Relaxed structures: Pm-3m YB6(111) on Fm-3m Cu(111)

3 cells of YB6(111) on 16 of Cu(111), with [11-2] along [10-1]; the film is strained by +0.9% and +0.9% in the plane and −0.9% along its normal. The learned potential PET-MAD placed the film on the substrate, for up to three pairs of terminations. DFT then relaxed up to 6 Å on each side of the interface, with the rest of the substrate held and the rest of the film rigid, and the same atoms of each slab alone.

The interface (90 B, 96 Cu and 15 Y atoms), relaxed in r2SCAN+rVV10:
201
Lattice="10.0957 0 0 -5.0479 8.7432 0 0 0 35.84" pbc="T T F"
Cu 1.262 0.724 6.904
Cu 3.787 0.724 6.904
Cu 6.31 0.724 6.904
Cu 8.834 0.724 6.904
Cu 0.001 2.909 6.904
Cu 2.524 2.909 6.904
Cu 5.048 2.909 6.904
Cu 7.572 2.909 6.904
Cu -1.261 5.095 6.904
Cu 1.262 5.095 6.904
Cu 3.786 5.095 6.904
Cu 6.31 5.095 6.904
Cu -2.523 7.281 6.904
Cu 0.001 7.281 6.904
Cu 2.525 7.281 6.904
Cu 5.048 7.281 6.904
Cu 0 1.452 8.932
Cu 2.524 1.452 8.932
Cu 5.048 1.452 8.932
Cu 7.572 1.452 8.932
Cu -1.262 3.638 8.932
Cu 1.262 3.638 8.932
Cu 3.786 3.638 8.932
Cu 6.31 3.638 8.932
Cu -2.524 5.824 8.932
Cu 0 5.824 8.932
Cu 2.524 5.824 8.932
Cu 5.048 5.824 8.932
Cu -3.786 8.009 8.932
Cu -1.262 8.009 8.932
Cu 1.262 8.009 8.932
Cu 3.786 8.009 8.932
Cu 0.005 0.002 10.964
Cu 2.529 0.002 10.964
Cu 5.053 0.002 10.964
Cu 7.577 0.002 10.964
Cu -1.257 2.188 10.964
Cu 1.267 2.188 10.964
Cu 3.791 2.188 10.964
Cu 6.315 2.188 10.964
Cu -2.519 4.374 10.964
Cu 0.005 4.374 10.964
Cu 2.529 4.374 10.964
Cu 5.053 4.374 10.964
Cu -3.781 6.559 10.964
Cu -1.257 6.559 10.964
Cu 1.267 6.559 10.964
Cu 3.791 6.559 10.964
Cu 1.279 0.737 13.011
Cu 3.808 0.724 13.016
Cu 6.321 0.733 13.02
Cu 8.858 0.741 13.024
Cu 0.012 2.902 13.017
Cu 2.548 2.916 13.02
Cu 5.043 2.92 13.025
Cu 7.581 2.907 13.015
Cu -1.239 5.092 13.011
Cu 1.263 5.106 13.017
Cu 3.787 5.096 13.009
Cu 6.332 5.083 12.982
Cu -2.499 7.296 12.981
Cu 0.02 7.267 13.023
Cu 2.534 7.294 13.018
Cu 5.04 7.289 12.98
Cu 1.282 3.643 15.048
Cu 5.086 5.799 14.985
Cu -2.497 5.859 14.985
Cu -3.804 7.995 14.986
Cu 0.066 1.449 15.144
Cu 7.604 1.432 15.081
Cu 2.58 1.467 15.057
Cu 5.079 1.479 15.079
Cu -1.244 3.599 15.052
Cu 6.301 3.627 15.059
Cu 3.787 3.68 15.145
Cu -0.011 5.788 15.142
Cu 2.514 5.854 15.057
Cu -1.214 7.992 15.062
Cu 1.257 8.011 15.08
Cu 3.808 8.05 15.069
Cu -2.526 4.441 16.947
Cu -2.564 8.676 16.948
Cu -3.768 6.548 17.006
Cu 3.886 6.541 16.96
Cu 4.955 0.094 17.136
Cu 1.43 2.153 17.149
Cu 6.457 2.228 17.134
Cu -0.081 4.265 17.147
Cu 2.503 4.512 17.146
Cu 2.506 8.611 17.145
Cu -1.209 2.11 17.186
Cu 3.857 2.253 17.197
Cu 5.093 4.396 17.229
Cu -1.286 6.564 17.235
Cu 1.192 6.565 17.184
Cu -5.015 8.709 17.232
B 7.271 0.986 18.866
B 5.616 1.442 18.858
B 0.558 2.941 18.858
B 2.222 3.393 18.864
B 1.012 4.609 18.866
B 5.799 5.693 18.907
B -2.785 6.56 18.906
B -4.284 7.43 18.903
B 1.002 8.513 18.863
Y 2.92 0.655 19.574
Y 7.922 3.676 19.584
Y 3.003 6.562 19.587
B 8.61 0.848 19.84
B 0.009 1.72 19.844
B 5.056 2.661 19.841
B 3.558 3.523 19.842
B 5.09 4.456 19.776
B 0.215 5.697 19.84
B -1.352 6.559 19.769
B 0.216 7.428 19.847
B -5 8.672 19.767
B 0.58 0.766 21.225
B 5.625 3.606 21.229
B 4.088 4.492 21.228
B -0.889 5.67 21.222
B -0.894 7.44 21.228
B 4.094 8.626 21.224
B 9.156 1.622 21.302
B 4.111 2.752 21.3
B 0.608 6.557 21.303
Y -3.773 6.579 21.425
Y 6.314 0.752 21.475
Y 1.274 3.655 21.465
B 1.92 0.721 22.192
B 3.44 1.589 22.219
B 8.485 2.784 22.224
B 6.966 3.659 22.194
B -1.602 4.535 22.187
B 3.466 5.681 22.194
B 1.95 6.56 22.225
B 3.464 7.441 22.189
B -1.603 8.582 22.193
B 3.947 0.718 23.624
B 2.43 1.594 23.623
B 7.479 2.795 23.628
B -1.101 3.669 23.623
B -2.614 4.54 23.612
B 2.462 5.692 23.628
B 3.972 6.566 23.613
B 2.462 7.441 23.624
B -2.615 8.593 23.615
Y -0.423 0.738 24.104
Y 4.625 3.652 24.104
Y -0.422 6.567 24.104
B 5.306 0.736 24.547
B 6.814 1.608 24.55
B 1.767 2.779 24.547
B 0.258 3.65 24.547
B 1.766 4.522 24.55
B -3.281 5.694 24.547
B 5.306 6.565 24.547
B -3.282 7.436 24.55
B 1.767 8.608 24.547
B 7.329 0.733 25.959
B 5.801 1.617 25.957
B 0.75 2.766 25.955
B 2.281 3.648 25.959
B 0.753 4.531 25.957
B 5.797 5.68 25.955
B -2.767 6.562 25.959
B -4.295 7.446 25.957
B 0.749 8.595 25.955
Y 2.937 0.739 26.373
Y 7.985 3.654 26.373
Y 2.937 6.568 26.373
B 8.676 0.731 26.883
B 0.075 1.599 26.878
B 5.127 2.784 26.88
B 3.628 3.646 26.883
B 5.123 4.513 26.878
B 0.079 5.698 26.88
B -1.42 6.56 26.883
B 0.075 7.428 26.878
B -4.969 8.612 26.88
B 0.572 0.739 28.337
B -0.917 1.59 28.338
B 4.136 2.788 28.338
B 5.62 3.653 28.337
B 4.131 4.504 28.338
B -0.912 5.703 28.338
B 0.572 6.568 28.337
B -0.917 7.419 28.338
B 4.136 8.617 28.338
Y 6.296 0.731 28.465
Y 1.248 3.646 28.465
Y 6.296 6.56 28.465
B 2.019 0.739 29.036
B 3.416 1.534 29.039
B 8.452 2.844 29.036
B 7.067 3.653 29.036
B -1.632 4.449 29.039
B 3.405 5.758 29.036
B 2.019 6.567 29.036
B 3.416 7.363 29.039
B -1.643 8.673 29.036

The strained slab of Pm-3m YB6(111) alone (90 B and 15 Y atoms), relaxed in r2SCAN+rVV10:
105
Lattice="10.0957 0 0 -5.0479 8.7432 0 0 0 23.04" pbc="T T F"
B 7.234 0.739 6.492
B 5.837 1.55 6.495
B 0.789 2.852 6.501
B 2.187 3.654 6.492
B 0.789 4.464 6.495
B 5.837 5.766 6.501
B -2.861 6.568 6.492
B -4.259 7.378 6.495
B 0.789 8.68 6.501
Y 2.933 0.721 7.072
Y 7.98 3.635 7.072
Y 2.933 6.548 7.072
B 8.667 0.74 7.242
B 5.119 2.789 7.245
B 3.619 3.654 7.242
B 0.071 5.703 7.244
B -1.429 6.569 7.242
B 5.119 8.618 7.244
B 0.072 1.61 7.25
B 5.12 4.524 7.25
B 0.072 7.438 7.251
B 0.579 0.736 8.694
B 9.158 1.611 8.694
B 4.115 2.781 8.695
B 5.627 3.651 8.694
B 4.111 4.526 8.694
B -0.933 5.696 8.694
B 0.579 6.565 8.694
B -0.937 7.44 8.694
B 4.115 8.61 8.694
Y 6.339 0.751 9.213
Y 1.287 3.665 9.213
Y -3.758 6.58 9.213
B 1.921 0.736 9.634
B 3.444 1.617 9.635
B 8.489 2.773 9.635
B 6.969 3.65 9.635
B -1.604 4.532 9.635
B 3.441 5.687 9.635
B 1.921 6.565 9.635
B 3.444 7.446 9.635
B -1.607 8.602 9.635
B 3.947 0.741 11.051
B 2.434 1.615 11.051
B 7.482 2.784 11.057
B -1.101 3.656 11.051
B -2.614 4.529 11.051
B 2.434 5.699 11.057
B 3.947 6.57 11.051
B 2.434 7.444 11.051
B -2.614 8.613 11.057
Y 9.665 0.741 11.528
Y 4.617 3.655 11.528
Y -0.431 6.569 11.528
B 5.297 0.739 11.972
B 6.805 1.611 11.974
B 1.758 2.782 11.972
B 0.249 3.653 11.972
B 1.757 4.525 11.974
B 6.806 5.696 11.972
B 5.297 6.567 11.972
B -3.29 7.439 11.974
B 1.758 8.611 11.972
B 7.32 0.736 13.383
B 5.792 1.619 13.382
B 0.741 2.768 13.38
B 2.272 3.651 13.383
B 0.744 4.534 13.382
B 5.789 5.683 13.38
B -2.776 6.565 13.383
B 5.792 7.448 13.382
B 0.741 8.597 13.38
Y 2.928 0.742 13.798
Y 7.976 3.656 13.798
Y 2.928 6.571 13.798
B 8.667 0.734 14.307
B 0.067 1.602 14.303
B 5.119 2.786 14.305
B 3.619 3.648 14.307
B 5.115 4.516 14.303
B 0.071 5.701 14.305
B -1.428 6.563 14.307
B 0.067 7.43 14.303
B 5.119 8.615 14.305
B 0.564 0.742 15.761
B 9.17 1.593 15.762
B 4.127 2.791 15.762
B 5.611 3.656 15.761
B 4.122 4.507 15.762
B -0.921 5.705 15.762
B 0.563 6.571 15.761
B -0.926 7.421 15.762
B 4.127 8.62 15.762
Y 6.287 0.734 15.889
Y 1.239 3.648 15.889
Y 6.287 6.563 15.889
B 2.01 0.741 16.46
B 3.407 1.537 16.463
B 8.444 2.847 16.461
B 7.058 3.656 16.46
B -1.641 4.452 16.463
B 3.396 5.761 16.461
B 2.01 6.57 16.46
B 3.407 7.366 16.463
B -1.652 8.675 16.461
